Relaxed structures from a DFT study of interstitial H in amorphous In-Ga-Zn oxide (In:Ga:Zn = 5:1:3)

They can include metastable forms and reference structures, such as a clean host or a free molecule. Learned potentials proposed many of the starting structures, and made any amorphous part.

A periodic cell (Ga8HIn40O96Zn24, charge -1), relaxed in HSE06:
169
Lattice="13.0195 0 0 0 13.0195 0 0 0 13.0195" pbc="T T T"
In 12.865 6.285 0.141
O 10.819 10.44 0.135
O 0.537 8.425 0.205
In 1.287 1.066 0.283
In 2.706 8.888 0.364
O 9.541 2.307 0.544
O 12.23 0.487 0.638
O 11.108 7.202 0.559
In 8.953 7.269 0.618
In 3.958 12.272 0.575
In 11.623 2.695 0.694
In 7.892 3.691 0.716
O 6.957 7.938 0.694
O 3.974 5.139 0.777
O 2.519 10.855 0.883
In 2.081 4.18 0.986
Ga 6.279 9.62 1.029
O 5.901 3.086 1.115
In 5.146 6.917 1.121
Zn 9.018 0.579 1.441
O 0.592 2.738 1.415
In 11.819 9.057 1.422
Zn 9.365 10.734 1.613
O 4.74 8.938 1.811
Zn 5.772 1.176 1.9
O 7.426 10.779 1.879
O 2.387 0.612 2.033
O 0.637 5.739 2.007
O 9.696 8.874 2.093
Zn 12.092 12.657 2.384
O 11.06 3.712 2.45
O 2.166 8.588 2.526
O 10.11 12.36 2.544
In 4.724 4.053 2.62
Zn 1.603 10.63 2.563
O 12.695 10.784 2.597
O 4.869 12.483 2.591
O 7.558 0.662 2.714
O 8.891 6.222 2.678
O 7.934 3.865 2.763
O 5.586 5.906 2.828
O 2.721 3.555 2.876
Ga 1.623 1.972 3.265
Zn 0.936 7.37 3.279
Ga 9.65 4.438 3.379
O 12.109 8.276 3.424
In 12.591 4.706 3.48
In 6.551 11.693 3.546
O 0.113 0.772 3.574
O 5.399 2.271 3.56
Zn 7.258 5.756 3.624
In 10.139 7.568 3.683
In 3.847 9.149 3.698
Zn 3.256 12.723 3.741
In 7.49 2.22 4.072
O 2.649 10.919 4.187
O 10.884 5.602 4.305
O 0.648 3.252 4.433
Zn 9.564 12.311 4.393
O 5.543 10.159 4.505
In 12.347 10.143 4.611
O 2.797 1.307 4.808
O 0.903 6.169 4.797
O 9.14 3.321 4.867
O 4.148 4.419 5.023
In 2.138 4.534 5.1
O 4.278 7.679 5.146
O 10.443 10.748 5.182
O 7.734 12.385 5.158
Ga 12.786 0.612 5.317
O 10.867 0.613 5.543
In 4.585 2.38 5.481
O 6.924 5.559 5.521
O 9.448 7.615 5.612
O 0.839 9.145 5.554
O 0.038 11.866 5.844
O 6.641 2.409 5.946
Zn 4.969 5.978 5.907
Zn 10.341 2.404 6.064
Zn 10.687 5.877 6.253
In 5.294 9.09 6.28
H 8.011 9.738 6.261
Zn 0.505 7.421 6.351
In 1.839 10.668 6.503
Zn 7.941 6.883 6.633
O 0.404 1.618 6.742
In 7.757 3.974 6.707
O 11.422 3.962 6.668
O 3.153 12.228 6.846
In 9.625 9.316 6.857
Ga 7.309 12.038 6.939
In 10.963 12.042 6.969
O 1.485 4.378 7.109
O 11.802 7.091 7.186
In 2.316 0.981 7.272
Ga 13.013 3.362 7.313
O 3.835 2.33 7.398
O 9.095 5.422 7.424
O 6.375 7.697 7.387
O 3.545 9.552 7.448
O 6.174 10.655 7.454
O 9.185 2.582 7.619
O 11.366 10.069 7.599
O 8.935 11.799 7.845
O 6.375 0.281 7.899
O 4.471 5.439 7.85
Zn 4.39 11.324 8.007
O 1.323 7.495 8.177
Zn 7.626 1.683 8.363
O 6.774 3.521 8.663
In 10.324 4.089 8.656
In 2.144 5.577 8.702
Zn 7.019 9.301 8.666
O 1.308 10.581 8.72
O 11.903 12.71 8.651
O 8.813 8.63 8.758
In 4.676 3.531 8.908
O 12.263 3.106 9.022
In 5.412 6.848 9.143
In 12.246 7.146 9.17
In 2.616 8.795 9.205
O 1.696 0.674 9.321
In 12.236 10.741 9.333
Zn 5.663 0.06 9.727
Ga 8.705 11.987 9.727
In 12.586 1.212 9.827
O 0.337 5.576 9.832
O 5.489 8.845 9.751
O 8.387 0.754 9.878
O 2.812 3.941 9.918
O 10.414 6.143 9.913
O 7.321 6.326 9.882
O 3.396 6.867 9.9
O 4.202 11.681 9.901
Ga 8.9 7.278 10.002
O 4.748 1.745 10.275
O 12.049 8.852 10.406
In 2.11 11.745 10.412
O 9.405 3.663 10.476
In 7.366 4.394 10.546
O 10.187 11.185 10.49
O 7.001 11.576 10.457
In 2.646 1.956 10.74
Zn 5.354 10.326 10.884
Zn 0.276 4.096 11.02
O 5.252 4.549 11.002
O 2.323 9.645 11.138
O 0.005 11.485 11.215
O 11.091 1.109 11.269
O 0.64 2.189 11.436
Zn 10.311 9.458 11.423
In 9.131 1.719 11.487
Zn 10.23 5.077 11.639
O 9.065 8.093 11.646
In 3.511 5.616 11.658
Zn 0.407 9.545 11.653
O 7.299 2.774 11.883
O 2.596 0.013 12.029
In 5.184 2.563 12.238
In 11.163 12.276 12.177
O 1.5 5.299 12.319
Zn 6.99 12.246 12.392
O 11.849 4.428 12.453
O 3.935 7.505 12.567
O 3.103 2.668 12.71
O 8.576 5.352 12.704
O 8.845 12.772 12.704
O 5.553 10.774 12.768
O 5.555 0.511 13.013

A periodic cell (Ga8HIn40O96Zn24, charge -1), relaxed in r2SCAN:
169
Lattice="13.0195 0 0 0 13.0195 0 0 0 13.0195" pbc="T T T"
O 5.523 0.541 0.085
In 12.858 6.328 0.123
O 10.8 10.445 0.081
O 0.492 8.469 0.203
In 1.281 1.131 0.276
In 2.672 8.973 0.368
O 9.544 2.296 0.53
O 12.201 0.541 0.607
O 11.077 7.196 0.603
In 8.941 7.279 0.567
O 6.961 7.981 0.633
In 3.875 12.362 0.64
In 11.609 2.75 0.709
In 7.89 3.686 0.74
O 4.003 5.126 0.757
Ga 6.251 9.643 0.94
O 2.452 10.931 0.921
In 2.078 4.246 0.992
In 5.148 6.932 1.049
O 5.891 3.106 1.153
In 11.782 9.083 1.412
Zn 9.074 0.629 1.484
O 0.58 2.787 1.462
Zn 9.343 10.79 1.499
O 4.717 8.994 1.742
O 7.376 10.926 1.695
O 2.401 0.653 2.033
Zn 5.74 1.223 1.965
O 0.635 5.801 2.009
O 9.625 8.941 2.045
Zn 12.104 12.688 2.349
O 11.008 3.8 2.446
O 10.128 12.348 2.534
O 2.143 8.635 2.551
Zn 1.603 10.667 2.622
O 12.69 10.817 2.561
O 4.854 12.508 2.643
O 7.56 0.676 2.698
In 4.746 4.109 2.661
O 8.819 6.268 2.689
O 7.91 3.883 2.795
O 5.609 5.979 2.804
O 2.715 3.628 2.909
Ga 1.592 2.026 3.255
Zn 0.894 7.438 3.298
Ga 9.597 4.505 3.404
O 12.036 8.308 3.433
O 0.1 0.803 3.546
In 12.555 4.772 3.476
In 6.558 11.684 3.52
O 5.4 2.293 3.599
Zn 7.216 5.858 3.733
In 10.021 7.667 3.687
In 3.877 9.119 3.678
Zn 3.259 12.775 3.801
In 7.517 2.221 4.095
O 2.702 10.946 4.202
O 10.827 5.702 4.32
O 0.605 3.292 4.425
O 5.652 10.045 4.412
Zn 9.602 12.246 4.378
In 12.343 10.182 4.576
O 2.769 1.362 4.809
O 0.851 6.202 4.801
O 9.162 3.352 4.909
O 4.184 4.447 5.043
In 2.152 4.566 5.029
O 4.297 7.61 5.124
O 7.784 12.37 5.11
O 10.408 10.654 5.243
Ga 12.788 0.623 5.299
O 10.863 0.587 5.512
In 4.599 2.396 5.524
O 9.097 7.886 5.53
O 0.86 9.158 5.466
O 6.927 5.608 5.624
O 0.071 11.874 5.777
O 6.672 2.412 5.97
Zn 4.97 5.962 6.028
Zn 10.346 2.368 6.077
Zn 10.786 5.738 6.239
Zn 0.549 7.479 6.321
In 5.317 9.03 6.253
In 1.901 10.709 6.408
O 11.469 3.924 6.637
O 0.421 1.612 6.725
In 7.775 3.976 6.763
O 3.251 12.276 6.798
Zn 7.951 6.896 6.853
In 10.211 8.865 6.927
Ga 7.338 12.087 6.89
In 10.929 12.011 6.962
O 1.518 4.397 7.055
O 11.673 7.241 7.105
In 2.34 0.982 7.279
Ga 0.049 3.353 7.298
O 3.536 9.599 7.262
O 6.279 10.631 7.269
O 3.849 2.363 7.438
O 9.205 5.408 7.364
O 6.401 7.797 7.545
O 11.621 10.115 7.578
O 9.232 2.513 7.68
O 6.369 0.314 7.814
O 8.956 11.833 7.803
O 4.511 5.516 7.944
Zn 4.478 11.286 7.947
O 1.279 7.565 8.127
Zn 7.673 1.633 8.41
O 8.931 8.475 8.535
In 2.173 5.607 8.642
O 11.958 12.73 8.578
O 6.81 3.451 8.695
In 10.372 4.069 8.699
Zn 7.073 9.382 8.682
O 1.444 10.641 8.712
O 12.297 3.092 8.998
In 4.697 3.576 8.951
In 12.342 7.183 9.158
In 2.771 8.859 9.186
O 1.701 0.695 9.322
In 12.381 10.809 9.338
In 5.432 6.956 9.374
O 4.982 9.047 9.524
Zn 5.634 0.253 9.619
O 7.534 6.189 9.595
O 0.322 5.51 9.698
Ga 8.678 11.793 9.695
In 12.58 1.204 9.817
O 4.343 11.812 9.829
O 2.785 3.973 9.924
O 10.537 6.074 9.874
O 3.224 6.884 9.915
Ga 9.014 7.206 9.894
O 7.922 0.465 10.051
O 7.313 10.662 10.118
O 4.7 1.783 10.298
O 12.089 8.885 10.385
O 10.271 11.188 10.427
In 2.227 11.787 10.407
O 9.398 3.587 10.489
In 7.358 4.412 10.594
In 2.61 2.01 10.737
Zn 5.43 10.38 10.797
Zn 0.296 4.13 10.998
O 5.236 4.402 11.042
O 10.96 1.045 11.135
H 5.63 6.842 11.177
O 2.342 9.731 11.177
O 0.052 11.558 11.229
Zn 10.306 9.467 11.348
O 0.575 2.206 11.446
In 9.011 1.613 11.461
O 9.137 8.029 11.54
Zn 10.218 5.027 11.625
In 3.54 5.654 11.618
Zn 0.436 9.596 11.649
O 7.285 2.742 11.918
O 2.614 0.065 12.024
In 11.196 12.279 12.145
In 5.146 2.577 12.28
O 1.48 5.317 12.286
O 11.852 4.453 12.439
O 3.801 7.518 12.615
O 8.547 5.342 12.661
O 5.571 10.831 12.674
O 3.034 2.668 12.754
Zn 6.976 12.246 12.849
O 8.816 12.735 12.76

A periodic cell (Ga8HIn40O96Zn24, charge -1), relaxed in HSE06:
169
Lattice="13.0195 0 0 0 13.0195 0 0 0 13.0195" pbc="T T T"
O 5.492 0.535 0.106
In 12.865 6.33 0.144
O 10.805 10.454 0.087
O 0.498 8.474 0.215
In 1.256 1.148 0.262
In 2.673 8.976 0.37
O 9.555 2.307 0.527
O 12.198 0.549 0.605
O 11.09 7.213 0.589
In 8.956 7.276 0.561
O 6.976 7.964 0.644
In 11.606 2.771 0.723
In 7.895 3.685 0.721
O 4.007 5.141 0.742
In 3.825 12.429 0.689
Ga 6.273 9.633 0.944
O 2.502 10.918 0.938
In 2.09 4.239 0.97
O 5.902 3.108 1.129
In 5.154 6.946 1.072
O 0.579 2.799 1.433
In 11.782 9.089 1.408
Zn 9.074 0.637 1.494
Zn 9.349 10.792 1.522
O 7.379 10.912 1.734
O 4.755 8.984 1.77
O 2.391 0.649 2.001
Zn 5.758 1.229 1.976
O 0.631 5.8 2.015
O 9.64 8.935 2.045
Zn 12.114 12.702 2.353
O 11.023 3.806 2.458
O 10.133 12.357 2.544
In 4.739 4.109 2.615
O 2.163 8.629 2.553
Zn 1.609 10.649 2.618
O 12.698 10.823 2.566
O 7.569 0.706 2.722
O 8.834 6.278 2.712
O 4.861 12.528 2.675
O 7.928 3.903 2.767
O 5.598 5.961 2.801
O 2.726 3.622 2.872
Ga 1.622 2.028 3.256
Zn 0.896 7.438 3.291
Ga 9.609 4.522 3.396
O 12.04 8.324 3.421
In 12.564 4.777 3.477
In 6.545 11.669 3.534
O 0.121 0.814 3.556
O 5.401 2.341 3.585
Zn 7.211 5.855 3.719
In 10.04 7.671 3.685
In 3.886 9.12 3.679
Zn 3.268 12.755 3.838
In 7.504 2.274 4.073
O 2.699 10.93 4.207
O 10.849 5.709 4.316
O 0.631 3.311 4.404
O 5.632 10.052 4.436
Zn 9.604 12.245 4.389
In 12.343 10.196 4.569
O 2.796 1.372 4.781
O 0.86 6.213 4.804
O 9.154 3.369 4.889
O 4.147 4.455 5.059
In 2.136 4.582 5.053
O 4.298 7.622 5.125
O 7.778 12.319 5.107
O 10.431 10.665 5.25
Ga 12.8 0.621 5.304
O 10.88 0.593 5.53
In 4.591 2.421 5.504
O 9.141 7.89 5.531
O 0.828 9.175 5.491
O 6.927 5.606 5.62
O 0.073 11.875 5.777
O 6.659 2.437 5.94
Zn 4.967 5.962 6.024
Zn 10.333 2.381 6.059
Zn 10.778 5.737 6.239
Zn 0.549 7.484 6.333
In 5.296 9.03 6.263
In 1.884 10.707 6.417
O 11.468 3.924 6.63
O 0.457 1.624 6.71
In 7.761 3.975 6.761
Zn 7.953 6.904 6.826
O 3.215 12.274 6.806
In 10.228 8.851 6.949
Ga 7.336 12.07 6.889
In 10.933 12.012 6.968
O 1.497 4.41 7.066
O 11.673 7.234 7.126
In 2.346 0.984 7.313
Ga 0.04 3.349 7.298
O 3.512 9.589 7.264
O 6.259 10.63 7.266
O 3.864 2.344 7.425
O 9.191 5.397 7.362
O 6.395 7.795 7.532
O 11.594 10.127 7.603
O 9.217 2.531 7.66
O 6.39 0.313 7.808
O 8.96 11.834 7.792
Zn 4.447 11.261 7.942
O 4.511 5.514 7.954
O 1.272 7.552 8.146
Zn 7.687 1.63 8.425
O 8.925 8.442 8.521
O 11.967 12.728 8.581
O 6.789 3.445 8.681
In 10.357 4.06 8.688
In 2.151 5.596 8.667
Zn 7.08 9.376 8.66
O 1.442 10.635 8.731
In 4.678 3.574 8.944
O 12.263 3.069 8.974
In 12.338 7.167 9.166
In 2.761 8.849 9.195
O 1.698 0.691 9.336
In 12.385 10.812 9.341
In 5.418 6.949 9.356
O 4.967 9.026 9.52
Zn 5.57 0.256 9.557
O 7.517 6.187 9.635
O 0.303 5.496 9.701
Ga 8.689 11.8 9.685
In 12.571 1.208 9.816
O 4.324 11.795 9.822
O 2.772 3.944 9.892
O 10.529 6.064 9.862
O 3.198 6.875 9.921
Ga 9.009 7.191 9.896
O 7.976 0.476 10.042
O 7.32 10.667 10.079
O 4.684 1.775 10.296
O 12.094 8.875 10.37
O 10.269 11.19 10.434
In 2.22 11.777 10.423
O 9.388 3.583 10.476
In 7.341 4.384 10.565
In 2.604 2.009 10.74
Zn 5.45 10.37 10.781
Zn 0.31 4.144 11.031
O 5.225 4.372 11.035
O 10.965 1.027 11.136
H 5.567 6.785 11.153
O 2.336 9.724 11.178
O 0.044 11.538 11.23
Zn 10.313 9.467 11.349
O 0.574 2.211 11.431
In 9.023 1.606 11.471
O 9.148 8.023 11.535
Zn 10.217 5.016 11.614
In 3.581 5.69 11.629
Zn 0.434 9.572 11.639
O 7.294 2.74 11.908
O 2.581 0.062 12.032
In 11.208 12.274 12.143
In 5.15 2.565 12.27
O 1.496 5.341 12.297
O 11.854 4.465 12.453
O 3.818 7.537 12.644
O 3.04 2.665 12.741
O 8.576 5.341 12.688
O 5.631 10.797 12.659
O 8.794 12.755 12.775
Zn 6.96 12.244 12.861

A periodic cell (Ga8HIn40O96Zn24, charge -1), relaxed in r2SCAN:
169
Lattice="13.0195 0 0 0 13.0195 0 0 0 13.0195" pbc="T T T"
O 10.854 10.504 0.128
O 5.555 0.53 0.151
In 12.825 6.321 0.154
In 1.337 1.079 0.333
O 0.56 8.467 0.256
In 11.645 2.655 0.502
O 11.062 7.247 0.547
In 8.881 7.37 0.511
O 6.869 8.017 0.46
In 2.728 8.922 0.46
O 9.478 2.383 0.601
In 3.916 12.282 0.646
O 12.274 0.469 0.676
O 3.959 5.189 0.697
In 7.862 3.801 0.851
Ga 6.21 9.664 0.891
In 2.074 4.234 0.978
In 5.136 6.926 1.044
O 2.442 10.894 0.96
O 5.871 3.181 1.249
O 0.587 2.768 1.351
In 11.816 9.109 1.412
Zn 9.098 0.685 1.54
Zn 9.379 10.813 1.544
O 7.398 10.955 1.548
O 4.707 9.001 1.76
Zn 5.682 1.266 2.028
O 0.696 5.787 1.979
O 9.671 8.977 2.029
O 2.416 0.614 2.104
O 11.17 3.791 2.229
O 8.685 6.39 2.408
Zn 12.129 12.673 2.424
O 12.714 10.795 2.637
O 10.125 12.369 2.593
O 4.857 12.491 2.642
O 7.516 0.696 2.664
O 2.232 8.604 2.663
Zn 1.629 10.632 2.693
O 2.776 3.472 2.775
In 4.707 4.149 2.793
O 5.578 6.019 2.824
O 7.965 3.928 2.949
Ga 1.665 2.022 3.345
Zn 0.943 7.389 3.327
Ga 9.782 4.018 3.377
In 12.626 4.699 3.432
O 12.079 8.231 3.368
In 6.697 11.824 3.4
In 10.117 7.432 3.45
O 0.125 0.812 3.602
Zn 7.303 5.819 3.623
O 5.428 2.275 3.689
In 3.985 9.247 3.772
Zn 3.3 12.781 3.83
In 7.51 2.141 4.232
O 10.702 5.422 4.228
O 5.929 10.102 4.179
O 2.745 10.958 4.269
O 9.546 2.503 4.399
O 0.726 3.306 4.459
Zn 9.665 12.312 4.472
In 12.293 10.058 4.598
O 0.603 6.139 4.767
O 2.821 1.342 4.917
O 4.101 4.482 5.006
O 7.797 12.53 5.135
Ga 12.734 0.545 5.321
O 10.385 10.599 5.318
In 2.042 4.687 5.394
O 9.502 7.663 5.397
O 4.527 8.064 5.433
O 6.881 5.727 5.49
O 0.851 9.12 5.539
O 10.858 0.489 5.65
In 4.598 2.494 5.588
In 6.443 8.926 5.796
O 0.011 11.787 5.783
O 6.667 2.645 6.05
Zn 4.634 6.156 6.018
Zn 10.229 2.315 6.15
Zn 10.721 5.782 6.162
Zn 0.799 7.406 6.416
Zn 7.998 7.014 6.485
In 1.778 10.735 6.485
O 11.375 3.925 6.639
O 2.624 6.307 6.663
H 3.774 8.79 6.725
O 0.326 1.475 6.773
In 10.285 8.809 6.89
Ga 7.359 12.138 6.906
O 3.171 12.234 6.903
In 7.298 4.33 7.076
In 10.948 11.945 7.053
In 2.327 1.059 7.243
O 11.681 7.166 7.152
O 6.302 10.626 7.188
O 1.515 3.908 7.311
O 9.054 5.505 7.338
Ga 12.89 3.198 7.359
O 3.402 9.458 7.38
O 3.989 2.268 7.559
O 9.085 2.682 7.611
O 11.594 10.074 7.718
O 6.396 0.366 7.826
O 5.305 5.418 7.798
Zn 4.504 11.129 7.784
O 8.951 11.837 7.832
O 1.05 7.73 8.394
O 8.855 8.529 8.449
Zn 7.697 1.687 8.454
In 10.239 4.138 8.647
In 1.986 5.622 8.566
Zn 7.179 9.539 8.718
O 11.896 12.729 8.714
O 1.402 10.691 8.753
O 12.091 3.032 9.04
O 6.811 3.41 8.952
In 4.715 3.668 9
In 12.211 7.224 9.227
Zn 5.26 0.368 9.344
O 1.724 0.76 9.335
In 2.571 8.827 9.287
In 5.436 6.808 9.427
O 5.464 8.868 9.48
In 12.364 10.808 9.452
O 0.201 5.48 9.648
O 7.459 6.36 9.739
O 4.322 11.715 9.703
Ga 8.748 11.914 9.732
O 3.325 6.872 9.754
In 12.548 1.212 9.908
O 2.848 4.114 9.944
O 10.425 6.152 9.886
Ga 8.97 7.348 9.881
O 8.212 0.624 10.014
O 7.345 10.844 10.166
O 4.692 1.892 10.359
In 2.233 11.842 10.392
O 9.368 3.66 10.511
O 12.086 8.917 10.538
O 10.302 11.262 10.511
In 2.583 2.114 10.726
In 7.389 4.529 10.723
Zn 5.487 10.403 10.728
O 5.292 5.036 10.829
Zn 0.188 4.146 10.975
O 2.378 9.762 11.189
O 0.091 11.618 11.297
O 11.052 1.275 11.436
Zn 10.346 9.528 11.445
In 9.002 1.729 11.545
O 0.593 2.251 11.461
O 9.085 8.162 11.526
Zn 10.19 5.1 11.632
In 3.399 5.692 11.61
Zn 0.475 9.675 11.764
O 2.676 0.074 12.045
O 7.2 2.852 11.995
In 11.185 12.35 12.213
O 1.415 5.327 12.255
In 5.16 2.479 12.397
O 11.814 4.489 12.392
O 3.904 7.585 12.485
O 8.464 5.385 12.614
O 5.504 10.857 12.633
O 3.097 2.722 12.7
O 8.854 12.816 12.783
Zn 7.022 12.24 12.856

A periodic cell (Ga8HIn40O96Zn24, charge -1), relaxed in HSE06:
169
Lattice="13.0195 0 0 0 13.0195 0 0 0 13.0195" pbc="T T T"
O 10.864 10.512 0.129
O 5.529 0.525 0.155
In 12.827 6.316 0.178
In 1.321 1.078 0.312
O 0.561 8.47 0.267
In 11.638 2.664 0.519
O 11.075 7.255 0.548
In 8.89 7.365 0.518
O 6.879 8.018 0.48
In 2.724 8.901 0.49
O 9.486 2.386 0.589
O 12.268 0.475 0.667
O 3.949 5.204 0.697
In 3.889 12.304 0.669
In 7.861 3.786 0.819
Ga 6.214 9.662 0.914
In 2.078 4.218 0.952
In 5.143 6.934 1.036
O 2.476 10.867 0.963
O 5.876 3.183 1.213
O 0.586 2.772 1.282
In 11.815 9.114 1.411
Zn 9.083 0.687 1.549
Zn 9.386 10.82 1.555
O 7.397 10.951 1.583
O 4.72 8.98 1.78
Zn 5.684 1.277 2.029
O 0.696 5.771 1.985
O 9.694 8.986 2.033
O 2.401 0.578 2.069
O 11.198 3.753 2.266
O 8.711 6.424 2.42
Zn 12.138 12.685 2.424
O 12.716 10.8 2.647
O 10.128 12.381 2.6
O 7.509 0.714 2.695
O 2.809 3.401 2.694
In 4.693 4.162 2.74
O 2.242 8.592 2.671
Zn 1.63 10.623 2.685
O 4.867 12.511 2.651
O 5.587 6.002 2.789
O 7.997 3.942 2.899
Zn 0.933 7.386 3.323
Ga 1.704 2.004 3.355
Ga 9.796 4.028 3.377
In 12.639 4.698 3.443
O 12.084 8.248 3.363
In 6.688 11.829 3.415
In 10.131 7.454 3.461
O 0.144 0.823 3.612
Zn 7.306 5.816 3.59
O 5.429 2.338 3.664
In 3.985 9.247 3.779
Zn 3.309 12.756 3.838
In 7.49 2.209 4.205
O 10.72 5.431 4.215
O 5.908 10.116 4.191
O 2.745 10.942 4.262
O 9.51 2.54 4.417
O 0.782 3.33 4.429
Zn 9.667 12.301 4.481
In 12.297 10.069 4.599
O 0.6 6.147 4.774
O 2.851 1.335 4.892
O 4.052 4.513 4.973
O 7.8 12.466 5.14
Ga 12.747 0.543 5.328
O 10.41 10.602 5.326
In 2.021 4.716 5.432
O 9.549 7.662 5.411
O 4.516 8.077 5.437
In 4.58 2.542 5.55
O 6.916 5.678 5.461
O 0.829 9.138 5.569
O 10.874 0.492 5.659
In 6.434 8.934 5.792
O 0.02 11.792 5.785
O 6.64 2.649 6.028
Zn 4.602 6.166 6.026
Zn 10.216 2.31 6.149
Zn 10.718 5.783 6.164
Zn 7.995 6.999 6.43
Zn 0.785 7.419 6.438
In 1.761 10.736 6.509
O 11.364 3.915 6.631
O 2.611 6.319 6.696
H 3.759 8.798 6.744
O 0.369 1.495 6.753
In 10.289 8.792 6.927
Ga 7.356 12.127 6.913
O 3.159 12.224 6.899
In 7.3 4.317 7.06
In 10.943 11.946 7.056
O 11.678 7.16 7.186
O 6.299 10.619 7.194
In 2.349 1.047 7.251
O 1.46 3.965 7.322
O 9.046 5.494 7.339
Ga 12.873 3.194 7.36
O 3.389 9.454 7.401
O 3.944 2.335 7.505
O 9.06 2.685 7.602
O 11.57 10.087 7.731
O 6.394 0.352 7.838
O 5.307 5.425 7.791
Zn 4.498 11.122 7.793
O 8.954 11.86 7.836
O 1.037 7.72 8.423
Zn 7.685 1.687 8.463
O 8.877 8.541 8.487
In 10.214 4.124 8.636
In 1.975 5.63 8.592
Zn 7.187 9.538 8.725
O 11.913 12.727 8.704
O 1.393 10.693 8.754
O 6.796 3.421 8.937
O 12.051 3.011 9.018
In 4.711 3.667 8.98
In 12.205 7.204 9.25
O 1.743 0.753 9.329
In 2.55 8.818 9.291
Zn 5.304 0.323 9.397
In 5.438 6.795 9.421
O 5.497 8.839 9.496
In 12.362 10.81 9.451
O 0.201 5.478 9.677
O 4.319 11.695 9.715
Ga 8.749 11.921 9.733
O 7.456 6.355 9.761
O 3.326 6.876 9.763
In 12.54 1.215 9.897
O 2.86 4.111 9.929
O 10.418 6.145 9.888
Ga 8.966 7.34 9.898
O 8.208 0.628 10.022
O 7.334 10.869 10.152
O 4.695 1.884 10.339
In 2.232 11.836 10.393
O 9.357 3.654 10.502
O 12.087 8.916 10.526
O 10.297 11.27 10.517
In 2.589 2.114 10.706
In 7.381 4.519 10.71
Zn 5.494 10.375 10.743
O 5.289 5.043 10.819
Zn 0.197 4.152 11.01
O 2.37 9.76 11.167
O 0.086 11.606 11.288
O 11.048 1.247 11.417
O 0.602 2.246 11.419
Zn 10.354 9.529 11.445
In 9.011 1.721 11.545
O 9.099 8.154 11.541
Zn 10.186 5.087 11.623
In 3.407 5.697 11.611
Zn 0.481 9.659 11.755
O 2.656 0.065 12.049
O 7.2 2.844 11.973
In 11.2 12.343 12.207
O 1.422 5.345 12.267
In 5.165 2.458 12.378
O 11.808 4.492 12.412
O 3.89 7.585 12.505
O 8.466 5.377 12.619
O 5.52 10.844 12.649
O 3.115 2.736 12.654
O 8.834 12.826 12.795
Zn 7.007 12.232 12.877
